Relaxed structures: I41md NbAs(001) on Fm-3m Cu(110)

3 cells of NbAs(001) on 4 of Cu(110), with [010] along [001]; the film is strained by +3.4% and −2.6% in the plane and −0.1% along its normal. The learned potential PET-MAD placed the film on the substrate, for up to three pairs of terminations. DFT then relaxed up to 6 Å on each side of the interface, with the rest of the substrate held and the rest of the film rigid, and the same atoms of each slab alone.

The interface (12 As, 40 Cu and 12 Nb atoms), relaxed in r2SCAN+rVV10:
64
Lattice="0 3.5694 0 -10.0957 0 0 0 0 35.84" pbc="T T F"
Cu -8.83 1.783 6.734
Cu -6.306 1.783 6.734
Cu -3.782 1.783 6.734
Cu -1.258 1.783 6.734
Cu -10.092 3.568 7.869
Cu -7.568 3.568 7.869
Cu -5.044 3.568 7.869
Cu -2.52 3.568 7.869
Cu -8.829 1.785 9.167
Cu -6.305 1.785 9.167
Cu -3.781 1.785 9.167
Cu -1.257 1.785 9.167
Cu -10.094 0 10.402
Cu -7.57 0 10.402
Cu -5.046 0 10.402
Cu -2.523 0 10.402
Cu -8.834 1.785 11.64
Cu -6.31 1.785 11.64
Cu -3.786 1.785 11.64
Cu -1.262 1.785 11.64
Cu -7.587 0 12.908
Cu -5.051 0 12.87
Cu -2.515 0 12.908
Cu -0.003 0 12.914
Cu -6.331 1.785 14.142
Cu -3.778 1.785 14.141
Cu -8.857 1.785 14.19
Cu -1.252 1.785 14.189
Cu -5.058 0 15.306
Cu -7.604 0 15.412
Cu -2.511 0 15.41
Cu -0.009 0 15.467
Cu -6.34 1.785 16.659
Cu -3.783 1.785 16.656
Cu -8.846 1.785 16.789
Cu -1.276 1.785 16.787
Cu -5.061 0 17.67
Cu -7.487 0 17.912
Cu -2.638 0 17.904
Cu -0.017 0 18.014
Nb -5.079 1.785 19.516
Nb -8.498 1.785 19.605
Nb -1.651 1.785 19.602
As -3.385 0 20.445
As -6.767 0 20.45
As -0.027 0 20.556
Nb -8.421 0 22.485
Nb -5.075 0 22.454
Nb -1.731 0 22.483
As -6.744 1.785 23.426
As -3.407 1.785 23.426
As -0.029 1.785 23.434
Nb -6.758 0 25.355
Nb -3.393 0 25.355
Nb -0.028 0 25.355
As -8.44 1.783 26.343
As -5.075 1.783 26.343
As -1.71 1.783 26.343
Nb -6.755 1.78 28.364
Nb -3.389 1.78 28.364
Nb -0.024 1.78 28.364
As -8.439 3.563 29.272
As -5.074 3.563 29.272
As -1.708 3.563 29.272

The strained slab of I41md NbAs(001) alone (12 As and 12 Nb atoms), relaxed in r2SCAN+rVV10:
24
Lattice="0 3.5694 0 -10.0957 0 0 0 0 22.4" pbc="T T F"
Nb -8.441 1.786 6.293
Nb -5.075 1.786 6.293
Nb -1.71 1.786 6.293
As -6.758 0.001 7.045
As -3.393 0.001 7.045
As -0.027 0.001 7.045
Nb -8.441 0 9.052
Nb -5.075 0 9.052
Nb -1.71 0 9.052
As -6.758 1.785 10.018
As -3.393 1.785 10.018
As -0.027 1.785 10.018
Nb -6.758 0.001 11.95
Nb -3.393 0.001 11.95
Nb -0.027 0.001 11.95
As -8.44 1.784 12.938
As -5.074 1.784 12.938
As -1.709 1.784 12.938
Nb -6.754 1.781 14.959
Nb -3.389 1.781 14.959
Nb -0.024 1.781 14.959
As -8.438 3.564 15.867
As -5.073 3.564 15.867
As -1.708 3.564 15.867
